Relaxed structures: P63/mmc Hf(0001) on Pnma Co2Si(001)

12 cells of Hf(0001) on 6 of Co2Si(001), with [1-210] along [100]; the film is strained by +0.5% and −0.4% in the plane and +0.0% along its normal. The learned potential PET-MAD placed the film on the substrate, for up to three pairs of terminations. DFT then relaxed up to 6 Å on each side of the interface, with the rest of the substrate held and the rest of the film rigid, and the same atoms of each slab alone.

The interface (Co96Hf60Si48), relaxed in r2SCAN+rVV10:
204
Lattice="0 9.5954 0 -10.9778 0 0 0 0 38.4" pbc="T T F"
Co -10.064 1.403 6.868
Co -6.404 1.403 6.868
Co -2.745 1.403 6.868
Co -10.064 6.2 6.868
Co -6.404 6.2 6.868
Co -2.745 6.2 6.868
Si -10.066 3.732 7.02
Si -6.407 3.732 7.02
Si -2.747 3.732 7.02
Si -10.066 8.529 7.02
Si -6.407 8.529 7.02
Si -2.747 8.529 7.02
Co -8.235 0.183 7.784
Co -4.576 0.183 7.784
Co -0.917 0.183 7.784
Co -8.235 4.981 7.784
Co -4.576 4.981 7.784
Co -0.917 4.981 7.784
Co -8.236 2.614 8.138
Co -4.577 2.614 8.138
Co -0.918 2.614 8.138
Co -8.236 7.412 8.138
Co -4.577 7.412 8.138
Co -0.918 7.412 8.138
Si -10.064 1.503 9.052
Si -6.405 1.503 9.052
Si -2.746 1.503 9.052
Si -10.064 6.301 9.052
Si -6.405 6.301 9.052
Si -2.746 6.301 9.052
Co -10.064 3.973 9.314
Co -6.405 3.973 9.314
Co -2.745 3.973 9.314
Co -10.064 8.771 9.314
Co -6.405 8.771 9.314
Co -2.745 8.771 9.314
Co -8.235 0.811 10.155
Co -4.576 0.811 10.155
Co -0.917 0.811 10.155
Co -8.235 5.609 10.155
Co -4.576 5.609 10.155
Co -0.917 5.609 10.155
Si -8.233 3.324 10.437
Si -4.574 3.324 10.437
Si -0.915 3.324 10.437
Si -8.233 8.122 10.437
Si -4.574 8.122 10.437
Si -0.915 8.122 10.437
Co -10.063 2.221 11.254
Co -6.404 2.221 11.254
Co -2.744 2.221 11.254
Co -10.063 7.018 11.254
Co -6.404 7.018 11.254
Co -2.744 7.018 11.254
Co -10.063 4.617 11.686
Co -6.404 4.617 11.686
Co -2.745 4.617 11.686
Co -10.063 9.415 11.686
Co -6.404 9.415 11.686
Co -2.745 9.415 11.686
Si -8.233 0.953 12.452
Si -4.574 0.953 12.452
Si -0.915 0.953 12.452
Si -8.233 5.751 12.452
Si -4.574 5.751 12.452
Si -0.915 5.751 12.452
Co -8.233 3.225 12.738
Co -4.574 3.225 12.738
Co -0.915 3.225 12.738
Co -8.233 8.023 12.738
Co -4.574 8.023 12.738
Co -0.915 8.023 12.738
Co -10.063 1.573 13.643
Co -6.404 1.573 13.643
Co -2.744 1.573 13.643
Co -10.063 6.37 13.643
Co -6.404 6.37 13.643
Co -2.744 6.37 13.643
Si -10.063 3.844 13.929
Si -6.404 3.844 13.929
Si -2.744 3.844 13.929
Si -10.063 8.642 13.929
Si -6.404 8.642 13.929
Si -2.744 8.642 13.929
Co -8.239 0.194 14.709
Co -4.569 0.196 14.708
Co -0.914 0.206 14.729
Co -8.231 4.994 14.709
Co -4.573 4.995 14.713
Co -0.916 5 14.698
Co -8.241 2.591 15.136
Co -4.559 2.593 15.148
Co -8.242 7.392 15.136
Co -4.562 7.391 15.132
Co -0.917 2.6 15.156
Co -0.918 7.405 15.169
Si -6.405 1.448 15.941
Si -10.087 1.476 15.966
Si -2.713 1.483 15.983
Si -10.06 6.274 15.951
Si -6.399 6.264 15.956
Si -2.752 6.281 15.962
Co -10.072 3.982 16.216
Co -6.4 3.987 16.225
Co -2.734 3.994 16.239
Co -6.406 8.757 16.189
Co -10.095 8.79 16.259
Co -2.71 8.799 16.261
Co -8.275 0.837 17.088
Co -4.541 0.825 17.081
Co -8.227 5.63 17.102
Co -4.577 5.625 17.117
Co -0.92 5.623 17.058
Co -0.898 0.843 17.196
Si -8.247 3.312 17.334
Si -8.248 8.111 17.338
Si -4.559 8.087 17.319
Si -4.555 3.329 17.359
Si -0.911 3.289 17.395
Si -0.917 8.157 17.493
Co -6.404 2.209 18.185
Co -10.048 7.005 18.267
Co -6.39 6.989 18.305
Co -2.776 6.997 18.303
Co -10.065 2.194 18.402
Co -2.719 2.202 18.367
Co -6.422 9.392 18.483
Co -10.022 4.601 18.592
Co -6.382 4.599 18.698
Co -2.792 4.617 18.695
Co -10.08 9.393 18.839
Co -2.688 9.405 18.781
Si -0.857 5.763 19.221
Si -8.07 1.034 19.313
Si -4.733 1.01 19.285
Si -8.287 5.834 19.353
Si -4.568 5.866 19.399
Si -0.911 1.096 19.515
Co -4.579 3.218 19.644
Co -8.2 3.346 19.598
Co -8.12 8.16 19.609
Co -4.627 8.284 19.589
Co -0.909 3.505 19.711
Co -0.955 7.861 19.794
Hf -6.52 2.636 21.29
Hf -6.53 9.073 21.331
Hf -9.49 1.08 21.443
Hf -9.512 4.25 21.427
Hf -6.522 5.905 21.354
Hf -9.571 7.437 21.369
Hf -3.747 1.075 21.649
Hf -3.77 4.281 21.607
Hf -3.687 7.445 21.572
Hf -1.133 2.655 21.845
Hf -1.104 5.851 21.779
Hf -1.112 9.123 21.794
Hf -5.739 1.073 23.995
Hf -8.458 2.655 23.982
Hf -5.756 4.265 23.972
Hf -8.437 5.877 23.987
Hf -5.729 7.455 23.985
Hf -8.466 9.05 23.965
Hf -3.012 2.657 24.131
Hf -2.972 5.86 24.104
Hf -0.196 7.45 24.141
Hf -2.997 9.075 24.11
Hf -0.157 1.067 24.151
Hf -0.177 4.298 24.157
Hf -9.361 1.068 26.558
Hf -3.872 1.068 26.558
Hf -6.617 2.667 26.558
Hf -1.128 2.667 26.558
Hf -9.361 4.266 26.558
Hf -3.872 4.266 26.558
Hf -6.617 5.865 26.558
Hf -1.128 5.865 26.558
Hf -9.361 7.465 26.558
Hf -3.872 7.465 26.558
Hf -6.617 9.064 26.558
Hf -1.128 9.064 26.558
Hf -5.72 1.063 29.117
Hf -0.231 1.063 29.117
Hf -8.464 2.662 29.117
Hf -2.976 2.662 29.117
Hf -5.72 4.261 29.117
Hf -0.231 4.261 29.117
Hf -8.464 5.861 29.117
Hf -2.976 5.861 29.117
Hf -5.72 7.46 29.117
Hf -0.231 7.46 29.117
Hf -8.464 9.059 29.117
Hf -2.976 9.059 29.117
Hf -9.37 1.063 31.538
Hf -3.881 1.063 31.538
Hf -6.625 2.662 31.538
Hf -1.136 2.662 31.538
Hf -9.37 4.262 31.538
Hf -3.881 4.262 31.538
Hf -6.625 5.861 31.538
Hf -1.136 5.861 31.538
Hf -9.37 7.46 31.538
Hf -3.881 7.46 31.538
Hf -6.625 9.059 31.538
Hf -1.136 9.059 31.538

The strained slab of P63/mmc Hf(0001) alone (Hf60), relaxed in r2SCAN+rVV10:
60
Lattice="0 9.5954 0 -10.9778 0 0 0 0 23.04" pbc="T T F"
Hf -9.326 1.087 6.604
Hf -3.837 1.087 6.604
Hf -6.579 2.687 6.605
Hf -1.09 2.686 6.604
Hf -9.326 4.286 6.604
Hf -3.836 4.286 6.604
Hf -6.579 5.885 6.605
Hf -1.09 5.885 6.604
Hf -9.325 7.484 6.604
Hf -3.837 7.484 6.604
Hf -6.579 9.084 6.605
Hf -1.09 9.084 6.605
Hf -5.685 1.087 8.967
Hf -0.196 1.088 8.967
Hf -8.429 2.687 8.966
Hf -2.94 2.687 8.966
Hf -5.684 4.286 8.967
Hf -0.196 4.286 8.967
Hf -8.429 5.885 8.966
Hf -2.94 5.885 8.966
Hf -5.685 7.484 8.967
Hf -0.196 7.484 8.967
Hf -8.429 9.084 8.966
Hf -2.94 9.084 8.966
Hf -9.335 1.089 11.52
Hf -3.846 1.089 11.52
Hf -6.591 2.688 11.52
Hf -1.102 2.688 11.52
Hf -9.335 4.287 11.52
Hf -3.846 4.287 11.52
Hf -6.591 5.886 11.52
Hf -1.102 5.886 11.52
Hf -9.335 7.486 11.52
Hf -3.846 7.486 11.52
Hf -6.591 9.085 11.52
Hf -1.102 9.085 11.52
Hf -5.694 1.084 14.079
Hf -0.205 1.084 14.079
Hf -8.438 2.683 14.079
Hf -2.95 2.683 14.079
Hf -5.694 4.282 14.079
Hf -0.205 4.282 14.079
Hf -8.438 5.882 14.079
Hf -2.95 5.882 14.079
Hf -5.694 7.481 14.079
Hf -0.205 7.481 14.079
Hf -8.438 9.08 14.079
Hf -2.95 9.08 14.079
Hf -9.344 1.084 16.5
Hf -3.855 1.084 16.5
Hf -6.599 2.684 16.5
Hf -1.11 2.684 16.5
Hf -9.344 4.283 16.5
Hf -3.855 4.283 16.5
Hf -6.599 5.882 16.5
Hf -1.11 5.882 16.5
Hf -9.344 7.481 16.5
Hf -3.855 7.481 16.5
Hf -6.599 9.081 16.5
Hf -1.11 9.081 16.5
